Relaxed structures: In0.125Al0.4375Ga0.4375As0.8125P0.1875/Ge on MgS0.5625Se0.4375(110)

Each layer is strained to the substrate's lattice, and an alloy is one quasirandom cell.

Bulk In0.125Al0.4375Ga0.4375As0.8125P0.1875, strained in its (110) plane (7 Al, 13 As, 7 Ga, 2 In and 3 P atoms), relaxed in r2SCAN+rVV10:
32
Lattice="8.1642 0 0 0 11.546 0 0 0 7.9389" pbc="T T T"
P 6.022 4.242 0.997
As 2.152 4.272 0.989
Al 4.151 5.732 0.964
In 8.115 5.688 1.017
P 6.11 10.098 0.983
Al 4.139 11.519 1.003
Al 8.098 11.508 0.997
As 2.044 10.194 1.076
Ga 6.096 2.891 2.949
Al 6.108 8.703 2.947
As 4.102 1.449 2.974
As 8.136 1.474 2.956
Al 2.061 2.856 2.984
As 4.097 7.228 2.959
As 8.157 7.318 3.05
Al 2.06 8.672 2.985
Ga 8.14 5.76 4.947
As 2.052 10.213 4.883
Al 4.101 0.025 4.953
Ga 8.129 0.024 4.958
As 6.119 4.328 4.952
As 2.049 4.355 4.966
Ga 4.114 5.788 4.99
As 6.097 10.124 4.966
Ga 2.054 2.849 6.937
As 8.06 7.228 6.88
In 2.105 8.616 6.942
As 4.096 1.432 6.95
As 8.145 1.456 6.966
Ga 6.105 2.889 6.971
P 4.201 7.14 6.965
Ga 6.07 8.664 6.968

A superlattice of the two layers (14 Al, 26 As, 14 Ga, 64 Ge, 4 In and 6 P atoms), relaxed in r2SCAN:
128
Lattice="8.1642 0 0 0 11.546 0 0 0 31.7391" pbc="T T T"
In 8.119 5.701 0.949
As 2.126 4.211 1.023
P 6.037 4.205 1.005
Al 4.13 5.667 1.017
P 6.123 10.046 1.021
As 2.039 10.058 0.997
Al 4.132 11.444 0.994
Al 8.11 11.449 1.004
Ga 6.101 2.801 2.935
As 4.096 1.359 2.98
As 8.142 1.38 2.981
Al 2.055 2.76 2.998
As 4.098 7.142 3.008
Al 2.053 8.565 2.959
Al 6.113 8.606 2.961
As 8.154 7.221 3.071
As 2.052 10.133 4.841
As 6.116 4.237 4.943
As 2.052 4.271 4.966
Ga 4.117 5.704 5.02
Ga 8.138 5.667 4.964
As 6.096 10.043 4.965
Al 4.101 11.488 4.96
Ga 8.129 11.485 4.975
Ga 2.053 2.766 6.934
As 8.06 7.141 6.895
In 2.104 8.535 6.911
As 4.094 1.346 6.959
As 8.147 1.372 6.975
Ga 6.104 2.802 6.961
P 4.2 7.061 6.979
Ga 6.07 8.58 6.964
As 2.152 4.192 8.92
P 6.022 4.164 8.916
Al 4.15 5.651 8.907
P 6.111 10.018 8.908
Al 4.137 11.43 8.947
Al 8.099 11.422 8.936
In 8.115 5.612 8.985
As 2.043 10.105 8.993
As 4.104 1.357 10.921
As 8.135 1.391 10.888
Al 2.063 2.763 10.901
Ga 6.094 2.806 10.857
As 4.1 7.155 10.889
Al 2.061 8.589 10.908
Al 6.106 8.63 10.867
As 8.153 7.246 11.024
As 6.117 4.245 12.844
As 2.051 10.122 12.804
As 2.052 4.274 12.855
Ga 4.109 5.697 12.903
Ga 8.145 5.658 12.906
As 6.103 10.034 12.884
Al 4.098 11.479 12.908
Ga 8.137 11.474 12.882
P 4.173 7.09 14.847
As 0.001 1.424 14.85
As 4.079 1.433 14.868
Ga 2.039 2.878 14.892
Ga 6.125 2.867 14.894
As 8.076 7.104 14.88
In 2.089 8.587 14.916
Ga 6.073 8.576 14.895
Ge 2.047 4.381 16.825
Ge 4.104 5.801 16.847
Ge 6.109 10.128 16.819
Ge 8.143 0.032 16.891
Ge 4.098 0.051 16.916
Ge 6.122 4.35 16.851
Ge 8.149 5.766 16.923
Ge 2.048 10.216 16.928
Ge 8.156 1.551 18.839
Ge 2.046 2.973 18.844
Ge 0 7.321 18.841
Ge 4.083 7.322 18.813
Ge 4.091 1.554 18.861
Ge 6.119 2.973 18.878
Ge 6.123 8.745 18.851
Ge 2.041 8.752 18.886
Ge 0.003 0.076 20.823
Ge 4.081 0.071 20.83
Ge 2.04 4.422 20.835
Ge 0.004 5.856 20.824
Ge 4.08 5.852 20.807
Ge 6.125 10.197 20.84
Ge 6.125 4.435 20.851
Ge 2.041 10.192 20.871
Ge -0.001 1.538 22.81
Ge 4.085 1.537 22.809
Ge 2.043 2.961 22.821
Ge 6.123 2.966 22.83
Ge 0.001 7.314 22.806
Ge 4.082 7.312 22.803
Ge 2.042 8.737 22.845
Ge 6.124 8.738 22.826
Ge 0 0.079 24.798
Ge 4.084 0.082 24.796
Ge 2.041 4.426 24.804
Ge 6.125 4.425 24.817
Ge 0 5.848 24.778
Ge 4.084 5.849 24.791
Ge 2.043 10.201 24.819
Ge 6.123 10.197 24.818
Ge 0.003 1.541 26.782
Ge 4.081 1.553 26.768
Ge 2.04 2.976 26.799
Ge 6.127 2.967 26.81
Ge 0.004 7.303 26.754
Ge 4.08 7.307 26.78
Ge 2.04 8.736 26.797
Ge 6.126 8.726 26.804
Ge 4.086 0.095 28.737
Ge 8.16 5.862 28.739
Ge 8.162 0.095 28.772
Ge 2.044 4.428 28.801
Ge 6.12 4.436 28.8
Ge 4.086 5.865 28.777
Ge 2.05 10.219 28.766
Ge 6.117 10.224 28.771
Ge 2.057 2.848 30.714
Ge 6.102 2.903 30.748
Ge 8.153 7.342 30.687
Ge 2.068 8.684 30.691
Ge 6.101 8.735 30.741
Ge 4.098 1.436 30.783
Ge 8.146 1.469 30.813
Ge 4.099 7.244 30.818
